Relaxed structures from a DFT study of an O vacancy near the interface of amorphous Al2O3 on amorphous InGa3Zn2O8

They can include metastable forms and reference structures, such as a clean host or a free molecule. Learned potentials proposed many of the starting structures, and made any amorphous part.

A reaction's end (Al52Ga30HIn10O157Zn20, charge +1), relaxed in r2SCAN:
270
Lattice="11 0 0 0 11 0 0 0 25.3497" pbc="T T T"
Ga 8.37 3.879 0.213
O 7.833 9.363 0.272
O 0.293 9.905 0.292
In 2.514 3.898 0.43
Zn 7.471 0.327 0.677
Zn 3.618 0.681 0.696
O 5.633 7.165 0.806
Ga 9.584 9.102 0.909
Ga 5.527 5.196 0.989
Ga 3.429 7.33 1.032
O 5.755 3.161 1.243
O 8.927 5.445 1.169
O 3.67 5.464 1.176
In 10.953 6.193 1.206
O 1.506 7.722 1.209
O 9.023 2.805 1.579
O 2.991 2.3 1.71
Zn 10.949 2.873 1.665
O 0.394 0.995 1.77
O 3.291 10.162 1.822
Zn 1.457 9.686 1.909
O 9 10.557 2.128
O 6.241 0.346 2.194
O 0.763 4.485 2.309
O 9.836 7.795 2.314
Ga 5.988 2.086 2.688
O 5.954 5.437 2.849
Zn 8.296 6.395 2.767
O 3.929 7.846 2.815
Ga 10.306 0.384 3.139
Zn 8.682 3.687 3.21
O 7.224 7.941 3.176
Ga 5.588 7.208 3.338
In 7.305 9.956 3.366
Ga 2.776 1.993 3.477
Ga 3.861 9.894 3.535
O 0.374 9.823 3.606
O 7.319 2.463 3.875
O 0.95 6.763 3.905
Ga 10.679 8.079 3.941
O 4.595 2.477 3.986
Zn 4.721 4.502 3.952
Ga 1.226 4.857 4.042
O 2.849 0.363 4.245
O 9.976 1.796 4.314
O 8.664 5.21 4.306
Zn 2.793 7.176 4.377
O 5.467 9.9 4.474
O 1.738 2.973 4.607
O 3.055 5.236 4.664
O 8.544 10.643 4.937
O 3.027 8.934 5.114
Ga 8.212 1.482 5.151
O 5.174 7.205 5.203
Zn 1.582 10.285 5.155
H 5.989 0.241 5.36
O 9.944 7.965 5.597
O 5.787 4.16 5.686
O 0.36 4.703 5.74
Ga 5.116 2.419 5.842
Zn 10.592 2.886 5.831
O 6.412 0.962 5.923
Ga 4.758 8.858 6.034
In 7.719 4.906 6.17
Zn 4.729 5.829 6.442
O 8.595 2.746 6.519
In 2.227 3.968 6.518
Zn 10.628 6.326 6.565
In 8.979 9.476 6.644
O 0.435 10.282 6.653
O 6.947 8.986 7.135
O 4.617 10.445 7.055
O 0.876 2.47 7.39
O 9.1 5.648 7.454
O 1.212 7.065 7.466
Zn 1.405 0.569 7.715
O 3.44 5.107 7.665
O 6.235 5.868 7.693
Ga 0.759 8.763 7.758
Ga 6.391 10.657 7.786
O 4.186 8.034 7.88
O 8.484 0.1 8.095
Ga 4.38 1.986 8.155
O 10.021 8.917 8.491
In 8.012 2.253 8.559
O 3.094 0.824 8.749
O 6.083 1.302 8.663
Zn 2.784 6.702 8.686
Ga 3.822 9.802 8.658
In 6.136 7.715 8.803
O 1.975 9.588 8.827
Ga 5.539 4.765 9.09
Ga 0.362 2.721 9.194
O 7.186 4.003 9.345
Zn 8.8 5.156 9.282
O 9.666 3.227 9.53
O 4.439 3.287 9.512
O 5.612 9.832 9.501
O 0.169 0.824 9.576
Ga 9.509 10.873 9.735
O 1.596 3.946 9.791
O 4.866 6.253 9.99
O 7.777 7.275 9.972
Ga 9.489 7.912 9.955
Zn 1.898 0.08 10.29
O 10.124 6.25 10.314
O 8.209 1.042 10.537
Zn 6.266 0.408 10.58
O 2.121 6.926 10.602
Ga 3.083 3.318 10.752
O 9.761 9.482 10.997
In 0.76 5.384 11.195
O 3.042 9.807 11.198
O 2.403 1.72 11.422
In 9.171 2.617 11.684
Zn 7.816 6.309 11.766
Ga 4.416 6.353 11.784
Ga 2.208 8.319 11.853
O 3.546 4.626 12.002
O 5.274 1.094 12.063
O 0.021 3.531 12.066
O 8.241 4.486 12.15
O 6.062 6.937 12.398
Zn 3.663 0.158 12.479
O 10.287 1.044 12.79
Ga 1.06 1.544 12.755
Ga 9.857 9.126 12.855
O 3.481 7.493 12.957
O 8.501 7.855 12.951
O 0.643 8.351 12.955
O 0.683 5.66 13.284
O 1.973 0.032 13.443
Ga 6.187 1.89 13.418
Ga 6.745 8.268 13.534
O 8.037 2.118 13.602
O 6.002 3.704 13.655
Zn 4.106 4.118 13.754
Al 7.849 4.107 13.83
O 6.573 10.068 13.756
Al 0.189 4.072 13.859
O 1.409 2.775 14.012
Al 0.736 7.091 14.253
O 9.73 10.034 14.444
Ga 9.46 0.949 14.574
O 9.553 4.025 14.583
O 7.52 5.627 14.779
Al 3.767 7.524 14.807
O 4.223 5.72 14.977
O 5.535 1.381 15.118
O 5.791 7.633 15.08
O 3.419 9.328 15.069
Al 2.046 10.486 15.104
O 2.12 6.843 15.262
O 10.366 7.304 15.308
Al 6.5 10.861 15.305
O 3.332 3.448 15.505
Al 5.897 5.806 15.606
Al 8.808 6.511 15.712
Al 1.534 2.519 15.796
O 0.864 4.311 15.809
Al 2.561 5.158 15.837
O 8.091 0.393 15.902
O 10.583 1.917 15.86
O 2.353 0.958 16.017
Al 9.995 9.011 15.957
O 0.734 9.668 16.018
O 8.307 8.23 16.08
Al 4.834 2.72 16.168
Al 9.863 3.577 16.369
O 5.867 4.147 16.466
O 5.788 9.82 16.509
Al 6.64 8.23 16.732
Al 4.12 9.377 16.718
O 8.167 2.892 16.949
O 9.06 5.203 16.919
O 4.111 7.662 16.994
O 6.743 6.39 17.168
Al 7.385 4.447 17.355
Al 8.057 1.229 17.471
O 2.658 5.318 17.585
O 2.982 10.214 17.648
O 4.404 1.968 17.662
O 1.647 2.589 17.743
Al 1.228 9.644 17.752
Al 2.783 1.042 17.904
Al 2.952 6.99 18.139
O 10.281 9.143 18.082
O 10.43 3.491 18.178
O 1.494 7.979 18.225
O 6.631 0.64 18.33
Al 1.302 4.351 18.351
O 9.462 0.836 18.476
Al 0.028 1.821 18.521
O 6.944 8.561 18.458
O 1.005 0.233 18.567
O 0.231 5.748 18.597
Al 9.566 5.08 18.943
Al 7.348 6.856 18.926
Al 10.854 7.459 18.948
O 7.609 4.803 19.078
O 9.098 6.89 19.069
Al 5.233 1.585 19.213
Al 9.553 10.264 19.338
Al 6.479 10.088 19.373
O 3.495 0.962 19.668
O 4.834 9.371 19.668
O 3.559 6.81 19.768
O 6.054 2.94 20.137
O 2.002 4.249 20.065
O 6.066 6.465 20.096
O 0.581 1.915 20.236
O 8.058 10.087 20.23
Al 1.095 0.167 20.47
Al 6.245 4.726 20.531
O 5.812 0.488 20.628
Al 5.007 7.849 20.648
O 2.217 9.76 20.599
O 9.876 4.718 20.669
O 0.28 7.525 20.673
Al 3.892 10.504 20.676
Al 3.04 5.512 20.822
O 10.546 10.339 20.764
Al 1.413 3.04 21.243
O 4.468 4.633 21.414
Al 6.657 1.845 21.488
Al 0.13 5.85 21.525
Al 1.828 8.163 21.532
O 6.339 8.588 21.655
O 1.885 6.257 21.922
O 3.686 8.177 21.901
Al 7.703 9.577 21.896
O 8.342 2.35 21.978
O 7.278 4.889 22.046
Al 8.968 4.22 22.141
O 1.107 0.42 22.275
O 2.786 2.456 22.261
O 0.503 3.983 22.386
O 4.019 10.931 22.494
Al 10.727 10.188 22.585
Al 4.22 3.41 22.677
O 9.195 9.065 22.724
O 9.872 6.043 22.768
O 7.202 0.095 22.874
O 5.71 2.473 22.859
O 0.921 8.843 23.043
Al 2.583 0.827 23.05
Al 8.534 1.359 23.465
Al 6.658 5.756 23.472
O 5.087 6.388 23.515
Al 9.322 7.478 23.546
Al 4.29 7.907 23.504
Al 5.474 10.786 23.538
O 10.041 0.481 23.885
O 9.335 3.774 23.94
Al 0.101 3.971 24.061
O 7.664 7.1 24.074
O 5.452 9.134 24.187
O 4.102 3.484 24.444
O 2.181 0.55 24.712
O 2.968 8.028 24.671
Al 5.762 2.604 24.783
Al 1.142 8.403 24.785
O 5.202 0.855 24.922
O 7.589 1.932 24.87
O 6.685 4.553 24.852
O 0.971 5.175 24.993
O 10.341 7.719 24.989
O 0.591 2.602 25.077
Al 6.64 8.168 25.097
Al 0.466 0.754 25.231

A reaction's end (Al52Ga30HIn10O157Zn20, charge +1), relaxed in r2SCAN:
270
Lattice="11 0 0 0 11 0 0 0 25.3497" pbc="T T T"
Ga 8.34 3.862 0.215
O 7.806 9.361 0.247
O 0.25 9.892 0.28
In 2.498 3.884 0.415
Zn 7.442 0.315 0.71
Zn 3.601 0.636 0.671
O 5.601 7.164 0.787
Ga 9.541 9.096 0.913
Ga 5.513 5.208 1.01
Ga 3.392 7.31 1.028
O 5.748 3.173 1.249
O 3.65 5.444 1.172
O 8.894 5.431 1.168
In 10.915 6.183 1.187
O 1.469 7.706 1.202
O 8.997 2.79 1.583
O 2.995 2.266 1.666
Zn 10.926 2.85 1.655
O 0.353 0.971 1.766
O 3.249 10.089 1.755
Zn 1.398 9.682 1.896
O 8.935 10.546 2.135
O 6.207 0.352 2.235
O 0.735 4.471 2.279
O 9.811 7.785 2.308
Ga 5.975 2.1 2.695
Zn 8.249 6.389 2.753
O 3.868 7.78 2.824
O 5.928 5.478 2.872
Ga 10.237 0.386 3.139
Zn 8.694 3.67 3.221
O 7.216 7.941 3.207
Ga 2.786 1.952 3.423
Ga 5.56 7.259 3.404
Ga 3.801 9.814 3.469
In 7.24 9.974 3.456
O 0.325 9.826 3.59
O 7.272 2.519 3.91
O 0.902 6.729 3.907
Ga 10.647 8.072 3.937
O 4.575 2.499 3.986
Zn 4.726 4.527 3.982
Ga 1.161 4.833 4.014
O 2.858 0.319 4.182
O 9.928 1.831 4.293
O 8.686 5.216 4.294
Zn 2.748 7.108 4.391
O 5.375 9.647 4.39
O 1.665 2.894 4.502
O 3.007 5.154 4.698
O 8.569 10.671 4.929
O 2.899 8.891 5.099
Zn 1.54 10.321 5.108
Ga 8.179 1.513 5.178
O 5.049 7.134 5.249
O 9.98 8 5.624
O 5.778 4.188 5.74
O 0.382 4.663 5.742
Ga 5.219 2.381 5.795
Zn 10.569 2.873 5.849
O 6.529 1.087 6.041
Ga 4.592 8.826 5.997
In 7.766 4.898 6.156
In 2.268 3.793 6.349
O 8.647 2.829 6.521
Zn 10.667 6.322 6.539
Zn 4.791 5.792 6.56
O 0.45 10.327 6.647
In 9.05 9.56 6.664
O 4.53 10.431 6.997
O 7.025 9.117 7.197
O 0.928 2.44 7.383
O 9.122 5.687 7.448
O 1.238 7.098 7.436
Ga 6.322 10.812 7.429
Zn 1.465 0.55 7.743
O 3.249 5.128 7.663
Ga 0.772 8.795 7.711
O 6.284 5.877 7.778
O 4.196 8.014 7.86
O 8.742 0.219 8.068
Ga 4.419 2.005 8.146
H 3.545 4.535 8.394
In 8.068 2.211 8.535
O 10.067 8.915 8.493
O 6.093 1.259 8.67
Zn 2.726 6.899 8.729
Ga 3.865 9.826 8.677
O 3.148 0.856 8.794
In 6.18 7.824 8.806
O 2.016 9.596 8.793
Ga 0.444 2.715 9.196
Ga 5.788 4.839 9.275
Zn 8.948 5.111 9.257
O 4.413 3.472 9.38
O 9.745 3.209 9.51
O 7.324 3.951 9.452
O 0.265 0.841 9.63
O 5.528 9.775 9.571
Ga 9.591 10.899 9.743
O 1.664 3.95 9.809
Ga 9.517 7.924 9.948
O 4.909 6.277 10.024
O 7.799 7.31 9.988
Zn 1.947 0.082 10.324
O 10.162 6.262 10.32
Zn 6.299 0.327 10.529
O 8.243 1.029 10.534
O 2.128 6.947 10.624
Ga 3.147 3.326 10.78
O 9.82 9.49 10.997
In 0.787 5.381 11.209
O 3.042 9.805 11.227
O 2.483 1.741 11.455
In 9.195 2.617 11.67
Zn 7.882 6.329 11.772
Ga 4.469 6.374 11.82
Ga 2.223 8.326 11.896
O 5.324 1.087 12.024
O 3.614 4.633 12.01
O 0.048 3.534 12.065
O 8.286 4.498 12.156
O 6.116 6.922 12.43
Zn 3.715 0.159 12.486
O 10.322 1.046 12.786
Ga 1.096 1.547 12.757
Ga 9.888 9.146 12.856
O 3.513 7.497 12.974
O 8.538 7.87 12.958
O 0.665 8.356 12.988
O 0.7 5.664 13.294
O 2.012 0.04 13.445
Ga 6.221 1.878 13.395
O 8.067 2.115 13.595
O 6.034 3.695 13.633
Ga 6.781 8.269 13.552
Zn 4.143 4.111 13.771
Al 7.872 4.109 13.827
O 6.583 10.067 13.757
Al 0.205 4.074 13.867
O 1.424 2.777 14.018
Al 0.746 7.088 14.278
O 9.744 10.042 14.45
Ga 9.476 0.953 14.571
O 9.57 4.023 14.589
O 7.537 5.627 14.78
Al 3.786 7.525 14.831
O 4.242 5.718 14.982
O 5.548 1.381 15.099
O 5.805 7.634 15.088
O 3.434 9.329 15.076
Al 2.062 10.486 15.105
O 2.137 6.839 15.271
O 10.377 7.301 15.331
Al 6.508 10.862 15.305
O 3.348 3.445 15.505
Al 5.915 5.806 15.607
Al 8.816 6.511 15.726
Al 1.542 2.518 15.8
O 0.88 4.312 15.81
Al 2.577 5.153 15.841
O 8.098 0.395 15.9
O 10.595 1.917 15.863
O 2.362 0.958 16.02
Al 10.004 9.014 15.967
O 0.748 9.666 16.015
O 8.312 8.233 16.076
Al 4.848 2.71 16.164
Al 9.866 3.571 16.373
O 5.88 4.141 16.457
O 5.797 9.822 16.511
Al 6.649 8.23 16.736
Al 4.13 9.38 16.728
O 9.063 5.196 16.925
O 8.173 2.886 16.951
O 4.114 7.661 16.994
O 6.753 6.388 17.168
Al 7.39 4.439 17.358
Al 8.058 1.224 17.471
O 2.666 5.313 17.589
O 4.412 1.961 17.656
O 1.654 2.587 17.743
Al 1.236 9.643 17.749
O 2.987 10.214 17.65
Al 2.787 1.042 17.904
Al 2.953 6.987 18.139
O 10.279 9.14 18.067
O 10.435 3.487 18.176
O 1.495 7.977 18.223
O 6.633 0.634 18.331
Al 1.303 4.348 18.349
O 9.464 0.83 18.471
Al 0.029 1.816 18.515
O 6.944 8.555 18.462
O 1.006 0.23 18.562
O 0.231 5.745 18.588
Al 9.567 5.077 18.94
Al 7.346 6.849 18.931
Al 10.854 7.454 18.942
O 7.607 4.8 19.079
O 9.097 6.887 19.065
Al 5.235 1.579 19.212
Al 9.547 10.257 19.33
Al 6.474 10.081 19.378
O 3.496 0.962 19.663
O 4.824 9.365 19.659
O 3.552 6.805 19.77
O 6.054 2.931 20.135
O 1.99 4.247 20.066
O 6.058 6.459 20.094
O 0.573 1.909 20.23
O 8.056 10.089 20.226
Al 1.085 0.161 20.465
Al 6.236 4.718 20.531
O 5.806 0.479 20.625
Al 4.998 7.844 20.646
O 2.209 9.758 20.593
O 9.87 4.714 20.664
O 0.276 7.518 20.668
Al 3.885 10.501 20.672
Al 3.031 5.506 20.823
O 10.541 10.324 20.754
Al 1.396 3.036 21.242
O 4.458 4.617 21.405
Al 6.651 1.836 21.49
Al 0.12 5.846 21.525
Al 1.818 8.161 21.529
O 6.332 8.592 21.637
O 1.875 6.251 21.923
O 3.674 8.179 21.896
Al 7.695 9.578 21.891
O 8.332 2.345 21.981
O 7.266 4.881 22.044
Al 8.959 4.219 22.141
O 1.089 0.414 22.267
O 2.768 2.449 22.257
O 0.482 3.974 22.385
O 4.006 10.933 22.489
Al 10.712 10.18 22.578
Al 4.208 3.396 22.669
O 9.182 9.058 22.716
O 9.852 6.038 22.758
O 7.189 0.092 22.869
O 5.698 2.46 22.857
Al 2.564 0.819 23.044
O 0.904 8.836 23.037
Al 8.516 1.354 23.472
Al 6.636 5.745 23.47
O 5.066 6.378 23.488
Al 9.296 7.471 23.539
Al 4.263 7.893 23.503
Al 5.461 10.782 23.533
O 10.024 0.476 23.876
O 9.316 3.769 23.944
Al 0.082 3.954 24.06
O 7.639 7.093 24.064
O 5.425 9.127 24.173
O 4.086 3.467 24.435
O 2.152 0.527 24.701
O 2.936 8.001 24.663
Al 5.744 2.602 24.787
Al 1.111 8.387 24.78
O 5.196 0.843 24.926
O 7.57 1.923 24.879
O 6.661 4.548 24.851
O 0.952 5.162 24.983
O 10.312 7.705 24.981
O 0.575 2.585 25.072
Al 6.614 8.164 25.085
Al 0.438 0.738 25.223

A reaction's end (Al52Ga30HIn10O157Zn20, charge +1), relaxed in r2SCAN:
270
Lattice="11 0 0 0 11 0 0 0 25.3497" pbc="T T T"
Ga 8.334 3.87 0.238
O 7.841 9.36 0.232
O 0.267 9.898 0.276
In 2.487 3.884 0.437
Zn 7.525 0.307 0.695
Zn 3.583 0.692 0.681
O 5.641 7.175 0.819
Ga 9.566 9.079 0.911
Ga 5.514 5.216 0.972
Ga 3.383 7.319 1.011
O 5.76 3.171 1.216
O 8.927 5.42 1.189
O 3.656 5.459 1.16
In 10.944 6.178 1.222
O 1.477 7.716 1.193
O 2.978 2.299 1.72
O 8.905 2.787 1.657
Zn 10.858 2.852 1.686
O 0.339 0.981 1.759
O 3.265 10.139 1.756
Zn 1.428 9.691 1.885
O 8.965 10.533 2.134
O 6.266 0.333 2.192
O 0.741 4.438 2.317
O 9.833 7.781 2.314
Ga 5.989 2.065 2.605
O 5.948 5.451 2.833
Zn 8.285 6.385 2.778
O 3.89 7.825 2.776
Ga 10.277 0.349 3.144
O 7.242 7.957 3.162
Zn 8.631 3.656 3.299
Ga 5.588 7.256 3.272
Ga 2.788 2.01 3.495
Ga 3.83 9.877 3.466
In 7.286 9.977 3.466
O 0.373 9.816 3.592
O 0.942 6.732 3.846
O 4.628 2.518 3.919
Ga 10.686 8.067 3.936
O 7.208 2.384 4.025
Zn 4.711 4.569 3.965
Ga 1.216 4.84 4.041
O 2.846 0.355 4.188
O 9.996 1.835 4.273
O 8.645 5.204 4.33
Zn 2.779 7.159 4.336
O 5.411 9.781 4.387
O 1.755 2.966 4.653
O 3.043 5.228 4.691
O 8.69 10.624 4.92
O 5.127 7.205 5.139
O 2.955 8.925 5.062
Zn 1.572 10.323 5.135
Ga 8.367 1.442 5.253
Ga 5.746 2.415 5.437
O 10.008 7.97 5.61
O 5.861 4.219 5.706
Zn 10.693 2.892 5.837
O 0.401 4.732 5.761
Ga 4.657 8.864 5.954
O 6.711 1.065 6.177
In 7.797 4.99 6.253
Zn 4.781 5.9 6.443
O 8.762 2.83 6.513
In 2.27 4.042 6.54
Zn 10.703 6.364 6.601
In 9.129 9.53 6.706
O 0.508 10.265 6.686
H 4.326 2.406 6.817
O 4.573 10.456 6.985
O 7.093 9.108 7.193
O 0.971 2.491 7.424
O 1.369 7.016 7.441
O 9.185 5.724 7.524
Ga 6.346 10.758 7.512
O 3.601 5.047 7.702
O 6.301 5.981 7.667
Zn 1.435 0.568 7.766
O 4.234 8.033 7.79
Ga 0.88 8.71 7.761
O 8.823 0.199 8.116
Ga 4.478 1.945 8.376
O 10.142 8.768 8.449
In 8.075 2.21 8.508
Ga 3.87 9.788 8.634
O 6.144 1.212 8.723
Zn 2.905 6.689 8.731
O 3.144 0.802 8.796
In 6.202 7.813 8.779
O 2.04 9.574 8.85
Ga 5.539 4.82 9.01
O 7.191 3.997 9.136
Ga 0.41 2.749 9.22
Zn 8.837 5.121 9.307
O 9.693 3.219 9.542
O 5.553 9.773 9.529
O 4.515 3.309 9.606
O 0.28 0.869 9.658
O 1.643 3.982 9.808
Ga 9.602 10.952 9.82
Ga 9.526 7.905 9.935
O 4.855 6.287 9.955
O 7.798 7.324 9.985
Zn 1.975 0.083 10.34
O 10.091 6.237 10.406
Zn 6.312 0.291 10.581
O 8.231 1.036 10.572
O 2.121 6.944 10.607
Ga 3.111 3.352 10.8
O 9.829 9.484 10.979
In 0.779 5.403 11.215
O 3.056 9.806 11.264
O 2.462 1.752 11.466
In 9.189 2.618 11.695
Zn 7.878 6.327 11.755
Ga 4.457 6.371 11.774
Ga 2.223 8.316 11.879
O 3.565 4.669 12.025
O 5.32 1.05 12.053
O 0.037 3.542 12.069
O 8.222 4.473 12.128
O 6.101 6.927 12.39
Zn 3.705 0.148 12.528
O 10.312 1.046 12.787
Ga 1.086 1.55 12.76
Ga 9.883 9.132 12.847
O 3.512 7.49 12.963
O 8.526 7.865 12.952
O 0.66 8.353 12.979
O 0.695 5.665 13.303
Ga 6.205 1.878 13.404
O 1.991 0.046 13.46
Ga 6.765 8.26 13.534
O 8.053 2.116 13.609
O 6.01 3.691 13.651
Zn 4.123 4.128 13.766
Al 7.849 4.109 13.821
O 6.582 10.058 13.757
Al 0.195 4.077 13.865
O 1.41 2.782 14.023
Al 0.741 7.094 14.276
O 9.736 10.038 14.439
Ga 9.468 0.949 14.572
O 9.556 4.032 14.578
O 7.523 5.629 14.773
Al 3.779 7.524 14.809
O 4.229 5.72 14.99
O 5.54 1.376 15.108
O 5.794 7.632 15.076
O 3.421 9.327 15.074
Al 2.048 10.488 15.113
O 2.131 6.846 15.273
O 10.368 7.304 15.325
Al 6.505 10.857 15.303
O 3.336 3.448 15.509
Al 5.903 5.806 15.608
Al 8.807 6.511 15.716
Al 1.535 2.522 15.803
O 0.866 4.314 15.821
Al 2.567 5.157 15.844
O 8.095 0.386 15.903
O 10.583 1.919 15.861
O 2.352 0.96 16.026
Al 9.991 9.015 15.957
O 0.732 9.671 16.02
O 8.303 8.233 16.075
Al 4.839 2.713 16.163
Al 9.861 3.577 16.367
O 5.872 4.142 16.462
O 5.787 9.821 16.509
Al 6.636 8.23 16.73
Al 4.12 9.379 16.723
O 8.167 2.887 16.947
O 9.055 5.199 16.918
O 4.12 7.664 17.005
O 6.746 6.39 17.165
Al 7.385 4.44 17.356
Al 8.055 1.226 17.469
O 2.659 5.317 17.593
O 2.979 10.214 17.65
O 4.404 1.966 17.658
O 1.645 2.59 17.749
Al 1.226 9.645 17.753
Al 2.78 1.043 17.905
Al 2.95 6.991 18.139
O 10.274 9.142 18.079
O 10.424 3.49 18.178
O 1.49 7.979 18.222
O 6.628 0.64 18.33
Al 1.295 4.352 18.348
O 9.457 0.832 18.477
Al 0.022 1.82 18.52
O 6.939 8.561 18.456
O 1.001 0.233 18.567
O 0.223 5.749 18.589
Al 9.561 5.079 18.941
Al 7.342 6.855 18.923
Al 10.848 7.458 18.94
O 7.603 4.802 19.077
O 9.091 6.889 19.066
Al 5.228 1.585 19.211
Al 9.541 10.259 19.337
Al 6.472 10.088 19.369
O 3.491 0.964 19.666
O 4.828 9.371 19.669
O 3.546 6.811 19.772
O 6.046 2.942 20.135
O 1.98 4.252 20.071
O 6.055 6.464 20.089
O 0.567 1.912 20.236
O 8.047 10.084 20.231
Al 1.083 0.165 20.468
Al 6.238 4.726 20.527
O 5.804 0.49 20.627
Al 4.996 7.847 20.646
O 2.209 9.761 20.596
O 9.869 4.719 20.666
O 0.274 7.524 20.666
Al 3.884 10.506 20.675
Al 3.025 5.511 20.823
O 10.536 10.333 20.759
Al 1.386 3.042 21.248
O 4.456 4.635 21.415
Al 6.646 1.849 21.487
Al 0.116 5.855 21.519
Al 1.818 8.163 21.528
O 6.327 8.578 21.66
O 1.869 6.252 21.925
O 3.675 8.174 21.898
Al 7.687 9.574 21.896
O 8.329 2.353 21.984
O 7.269 4.891 22.041
Al 8.964 4.229 22.149
O 1.092 0.416 22.271
O 2.766 2.46 22.257
O 0.467 3.967 22.399
O 4.004 10.934 22.494
Al 10.712 10.184 22.58
Al 4.201 3.413 22.675
O 9.182 9.062 22.718
O 9.856 6.042 22.759
O 7.183 0.093 22.873
O 5.696 2.479 22.855
Al 2.565 0.832 23.045
O 0.902 8.838 23.034
Al 8.514 1.351 23.463
Al 6.646 5.757 23.465
O 5.074 6.388 23.529
Al 9.306 7.476 23.542
Al 4.277 7.906 23.502
Al 5.456 10.787 23.544
O 10.023 0.481 23.878
O 9.305 3.79 23.963
Al 0.071 3.974 24.076
O 7.65 7.098 24.068
O 5.434 9.134 24.189
O 4.08 3.479 24.443
O 2.146 0.577 24.706
O 2.943 8.019 24.655
Al 5.746 2.6 24.767
O 6.67 4.56 24.847
Al 1.113 8.39 24.774
O 5.172 0.863 24.918
O 7.579 1.921 24.875
O 0.96 5.171 25
O 10.324 7.701 24.985
O 0.531 2.606 25.106
Al 6.632 8.171 25.09
Al 0.43 0.754 25.227
